Relaxed crystal structures

SrCa6Ir (C2/c), relaxed in r2SCAN:
{"group": "C2/c", "cell": {"a": 13.891, "b": 6.966, "c": 13.726, "beta": 102.12}, "sites": [["Sr", "4e", 0, 0.0859, 0.25], ["Ca", "8f", 0.0776, 0.4084, 0.8974], ["Ca", "8f", 0.1506, 0.0748, 0.5371], ["Ca", "8f", 0.2137, 0.4167, 0.1718], ["Ir", "4c", 0.25, 0.25, 0]]}

SrIr2 (Fd-3m), relaxed in r2SCAN:
{"group": "Fd-3m", "origin": 2, "cell": {"a": 7.7}, "sites": [["Sr", "8b", 0.375, 0.375, 0.375], ["Ir", "16c", 0, 0, 0]]}

KSr3Ir8 (R32), relaxed in r2SCAN:
{"group": "R32", "cell": {"a": 9.377, "c": 11.488}, "sites": [["K", "3a", 0, 0, 0], ["Sr", "9e", 0.2521, 0, 0.5], ["Ir", "6c", 0, 0, 0.2837], ["Ir", "18f", 0.103, 0.7047, 0.9265]]}

Sr2Ir (I4/mcm), relaxed in PBEsol:
{"group": "I4/mcm", "cell": {"a": 7.322, "c": 6.412}, "sites": [["Sr", "8h", 0.1868, 0.6868, 0], ["Ir", "4a", 0, 0, 0.25]]}

CaIr2 (P63/mmc), relaxed in r2SCAN:
{"group": "P6_3/mmc", "cell": {"a": 5.304, "c": 8.714}, "sites": [["Ca", "4f", "1/3", "2/3", 0.0687], ["Ir", "2a", 0, 0, 0], ["Ir", "6h", 0.8298, 0.6596, 0.25]]}

SrLaIr4 (R-3m), relaxed in r2SCAN:
{"group": "R-3m", "cell": {"a": 5.447, "c": 26.712}, "sites": [["Sr", "6c", 0, 0, 0.3143], ["La", "6c", 0, 0, 0.1893], ["Ir", "3a", 0, 0, 0], ["Ir", "3b", 0, 0, 0.5], ["Ir", "18h", 0.5012, 0.4988, 0.249]]}

SrCaIr4 (P-3m1), relaxed in r2SCAN:
{"group": "P-3m1", "cell": {"a": 5.361, "c": 8.832}, "sites": [["Sr", "2d", "1/3", "2/3", 0.0683], ["Ca", "2d", "1/3", "2/3", 0.4318], ["Ir", "1a", 0, 0, 0], ["Ir", "1b", 0, 0, 0.5], ["Ir", "6i", 0.8304, 0.1696, 0.2563]]}

BaCaIr4 (P-3m1), relaxed in r2SCAN:
{"group": "P-3m1", "cell": {"a": 5.411, "c": 8.992}, "sites": [["Ba", "2d", "1/3", "2/3", 0.067], ["Ca", "2d", "1/3", "2/3", 0.431], ["Ir", "1a", 0, 0, 0], ["Ir", "1b", 0, 0, 0.5], ["Ir", "6i", 0.8307, 0.1693, 0.2643]]}

BaCa9Ir20 (P-3m1), relaxed in r2SCAN:
{"group": "P-3m1", "cell": {"a": 5.325, "c": 43.868}, "sites": [["Ba", "2d", "1/3", "2/3", 0.0139], ["Ca", "2d", "1/3", "2/3", 0.0896], ["Ca", "2d", "2/3", "1/3", 0.1176], ["Ca", "2d", "2/3", "1/3", 0.1893], ["Ca", "2d", "1/3", "2/3", 0.2165], ["Ca", "2d", "1/3", "2/3", 0.2884], ["Ca", "2d", "2/3", "1/3", 0.3155], ["Ca", "2d", "2/3", "1/3", 0.3874], ["Ca", "2d", "1/3", "2/3", 0.4146], ["Ca", "2d", "1/3", "2/3", 0.4864], ["Ir", "1a", 0, 0, 0], ["Ir", "1b", 0, 0, 0.5], ["Ir", "2c", 0, 0, 0.104], ["Ir", "2c", 0, 0, 0.2029], ["Ir", "2c", 0, 0, 0.3019], ["Ir", "2c", 0, 0, 0.401], ["Ir", "6i", 0.8306, 0.1694, 0.0549], ["Ir", "6i", 0.1702, 0.8298, 0.1533], ["Ir", "6i", 0.8298, 0.1702, 0.2525], ["Ir", "6i", 0.1703, 0.8297, 0.3515], ["Ir", "6i", 0.8297, 0.1703, 0.4505]]}

SrCaRh4 (P-3m1), relaxed in r2SCAN:
{"group": "P-3m1", "cell": {"a": 5.346, "c": 8.848}, "sites": [["Sr", "2d", "1/3", "2/3", 0.0689], ["Ca", "2d", "1/3", "2/3", 0.4331], ["Rh", "1a", 0, 0, 0], ["Rh", "1b", 0, 0, 0.5], ["Rh", "6i", 0.8313, 0.1687, 0.2567]]}

BaCa9Ir20 (R-3m), relaxed in r2SCAN:
{"group": "R-3m", "cell": {"a": 5.325, "c": 131.792}, "sites": [["Ba", "6c", 0, 0, 0.6709], ["Ca", "6c", 0, 0, 0.6967], ["Ca", "6c", 0, 0, 0.039], ["Ca", "6c", 0, 0, 0.0632], ["Ca", "6c", 0, 0, 0.7389], ["Ca", "6c", 0, 0, 0.7629], ["Ca", "6c", 0, 0, 0.1053], ["Ca", "6c", 0, 0, 0.1292], ["Ca", "6c", 0, 0, 0.8049], ["Ca", "6c", 0, 0, 0.8288], ["Ir", "3a", 0, 0, 0], ["Ir", "3b", 0, 0, 0.5], ["Ir", "6c", 0, 0, 0.3682], ["Ir", "6c", 0, 0, 0.4011], ["Ir", "6c", 0, 0, 0.4341], ["Ir", "6c", 0, 0, 0.467], ["Ir", "18h", 0.1634, 0.8366, 0.0187], ["Ir", "18h", 0.5039, 0.4961, 0.0514], ["Ir", "18h", 0.163, 0.837, 0.0843], ["Ir", "18h", 0.5037, 0.4963, 0.1172], ["Ir", "18h", 0.1629, 0.8371, 0.1502]]}
